Relaxed structures from a DFT study of the gas-phase oxidative addition Rh(acac)(cod) + HCl → RhH(acac)(cod)Cl; acac: acetylacetonate, cod: 1,5-cyclooctadiene

They can include metastable forms and fragments. Learned potentials proposed many of the starting structures.

A free molecule (13 C, 1 Cl, 20 H, 2 O and 1 Rh atoms, singlet), relaxed in ωB97X-D3(BJ):
37
pbc="F F F"
Rh 0.14 0.568 0.585
C 3.398 -2.028 1.636
H 3.816 -1.335 2.383
H 2.826 -2.794 2.181
H 4.219 -2.503 1.082
C 2.466 -1.25 0.737
O 1.43 -0.808 1.338
C 2.793 -1.094 -0.614
H 3.733 -1.533 -0.947
C 1.997 -0.459 -1.593
C 2.499 -0.424 -3.02
H 2.786 0.614 -3.254
H 1.683 -0.704 -3.703
H 3.365 -1.079 -3.184
O 0.88 0.096 -1.403
C -1.463 -0.702 1.378
H -0.928 -1.384 2.045
C -1.351 -0.93 0.014
H -0.718 -1.762 -0.304
C -2.309 -0.366 -1.023
H -2.391 -1.087 -1.849
H -3.314 -0.298 -0.58
C -1.869 0.996 -1.597
H -1.21 0.825 -2.457
H -2.745 1.557 -1.97
C -1.103 1.86 -0.62
H -0.368 2.541 -1.061
C -1.449 2.079 0.706
H -0.968 2.924 1.205
C -2.719 1.525 1.341
H -3.5 1.462 0.568
H -3.086 2.253 2.081
C -2.524 0.163 2.029
H -2.222 0.326 3.075
H -3.479 -0.392 2.064
Cl 1.787 2.193 0.706
H -0.104 0.954 2.027

The reactants' complex (13 C, 1 Cl, 20 H, 2 O and 1 Rh atoms, singlet), relaxed in ωB97X-D3(BJ):
37
pbc="F F F"
Rh 0.153 0.14 0.101
C -2.262 -2.318 -2.597
H -2.118 -2.629 -3.639
H -3.219 -1.781 -2.506
H -2.332 -3.209 -1.955
C -1.14 -1.432 -2.11
O -1.228 -1.06 -0.884
C -0.119 -1.085 -3
H -0.195 -1.487 -4.01
C 0.995 -0.26 -2.726
C 1.986 0.018 -3.833
H 2.994 -0.261 -3.491
H 1.749 -0.52 -4.76
H 1.998 1.101 -4.034
O 1.261 0.293 -1.62
C 1.809 0.785 1.228
H 2.689 0.485 0.648
C 1.088 1.892 0.749
H 1.471 2.373 -0.159
C 0.126 2.736 1.562
H 0.68 3.445 2.205
H -0.45 3.35 0.853
C -0.845 1.881 2.392
H -0.436 1.682 3.394
H -1.779 2.439 2.556
C -1.168 0.561 1.702
H -2.184 0.472 1.303
C -0.479 -0.636 1.946
H -1.015 -1.567 1.73
C 0.712 -0.795 2.872
H 1.167 -1.774 2.653
H 0.377 -0.839 3.925
C 1.766 0.306 2.673
H 2.758 -0.079 2.956
H 1.574 1.16 3.339
Cl -3.743 -1.874 0.585
H -2.64 -1.516 -0.047
